Relaxed surfaces of Pd2SiZn (P21)

Miller indices refer to the conventional cell with roughly a = 4.9 Å, b = 4.8 Å, c = 4.8 Å, beta = 92.6°. A slab's termination, or an adsorbate's site, needn't be the most stable one. Unless it was free, the lattice is the bulk crystal's, which may come from another functional.

A (10-2) slab (20 Pd, 10 Si and 10 Zn atoms), relaxed in r2SCAN:
40
Lattice="4.8127 0 0 0 10.6523 0 0 0 23.5961" pbc="T T F"
Zn 4.185 5.71 7.297
Zn 1.672 7.282 7.279
Pd 4.106 8.292 7.293
Pd 3.036 0.294 7.43
Si 3.069 2.707 7.379
Pd 0.645 1.985 7.485
Si 0.671 10.232 7.673
Pd 1.751 4.734 7.769
Pd 4.16 4.006 9.297
Si 3.199 9.12 9.373
Pd 3.115 6.663 9.545
Zn 4.11 1.378 9.573
Zn 1.73 2.955 9.652
Pd 0.739 8.303 9.707
Pd 1.702 0.325 9.918
Si 0.813 5.85 9.929
Si 3.211 4.791 11.508
Pd 4.155 10.315 11.486
Zn 4.145 7.678 11.744
Pd 3.119 2.327 11.752
Pd 0.712 3.985 11.844
Zn 1.739 9.286 11.852
Si 0.804 1.52 12.088
Pd 1.749 6.649 12.11
Si 3.219 0.461 13.667
Pd 4.108 5.986 13.678
Zn 4.136 3.356 13.944
Pd 3.145 8.66 13.889
Zn 1.703 4.933 14.024
Pd 0.709 10.301 14.051
Si 0.792 7.843 14.223
Pd 1.754 2.305 14.299
Pd 4.157 1.577 15.828
Si 3.077 6.732 15.923
Pd 3.052 4.326 16.111
Si 0.663 3.604 16.217
Pd 0.629 6.017 16.166
Zn 1.779 0.601 16.299
Pd 1.7 8.671 16.303
Zn 4.079 9.681 16.317

A (100) slab (12 Pd, 6 Si and 6 Zn atoms), relaxed in r2SCAN:
24
Lattice="4.8009 0 0 0 4.8127 0 0 0 27.5689" pbc="T T F"
Pd 4.291 1.519 7.304
Si 1.826 0.783 7.522
Zn 4.488 3.96 8.076
Pd 2.078 3.158 8.233
Pd 2.887 0.704 9.712
Zn 0.457 1.752 9.685
Si 2.922 3.224 10.566
Pd 0.57 4.165 10.701
Pd 4.209 1.752 12.023
Si 1.864 0.814 12.182
Pd 1.906 3.122 13.051
Zn 4.335 4.155 13.066
Pd 2.68 0.716 14.518
Zn 0.251 1.749 14.503
Si 2.722 3.22 15.387
Pd 0.377 4.159 15.546
Pd 4.016 1.758 16.868
Si 1.664 0.818 17.003
Pd 1.7 3.11 17.856
Zn 4.129 4.158 17.884
Pd 2.508 0.752 19.336
Zn 0.098 1.554 19.493
Si 2.76 3.189 20.047
Pd 0.295 3.925 20.265

A (001) slab (12 Pd, 6 Si and 6 Zn atoms), relaxed in r2SCAN with the first 8 atoms held:
24
Lattice="4.8127 0 0 0 4.8617 0 0 0 27.3445" pbc="T T F"
Pd 1.717 0.455 11.936
Zn 4.113 1.524 12.127
Zn 1.707 2.914 12.897
Pd 4.124 3.983 13.088
Si 0.792 0.516 14.412
Pd 3.082 1.417 14.487
Pd 0.675 2.809 15.333
Si 3.198 3.709 15.408
Zn 4.067 1.718 7.322
Pd 1.601 0.673 7.421
Zn 1.632 3.108 7.908
Pd 4.044 4.133 8.338
Si 0.731 0.699 9.655
Pd 3.081 1.633 9.721
Pd 0.692 3.02 10.527
Si 3.191 3.898 10.63
Pd 1.702 0.243 16.742
Zn 4.103 1.369 16.967
Zn 1.726 2.661 17.658
Pd 4.109 3.837 17.784
Si 0.753 0.383 19.278
Pd 3.087 1.172 19.428
Si 2.901 3.594 19.884
Pd 0.608 2.775 19.989

A (010) slab (12 Pd, 6 Si and 6 Zn atoms), relaxed in r2SCAN with the first 8 atoms held:
24
Lattice="4.8009 0 0 0.2147 4.857 0 0 0 27.3537" pbc="T T F"
Pd 2.9 1.714 11.953
Si 2.081 4.045 12.069
Zn 0.461 1.717 12.984
Pd 4.411 4.216 12.995
Pd 2.116 3.143 14.359
Si 2.935 0.812 14.476
Pd 0.605 0.641 15.401
Zn 4.555 3.14 15.39
Pd 2.79 1.806 7.36
Si 2.097 4.354 7.507
Zn 0.398 1.743 8.095
Pd 4.488 4.201 8.142
Pd 2.11 3.191 9.645
Si 2.962 0.813 9.66
Pd 0.599 0.68 10.571
Zn 4.546 3.165 10.581
Pd 2.897 1.721 16.785
Si 2.066 4.061 16.914
Zn 0.47 1.74 17.739
Pd 4.375 4.218 17.779
Pd 2.091 3.151 19.202
Si 2.836 0.787 19.365
Pd 0.485 0.683 20.052
Zn 4.508 3.09 20.129
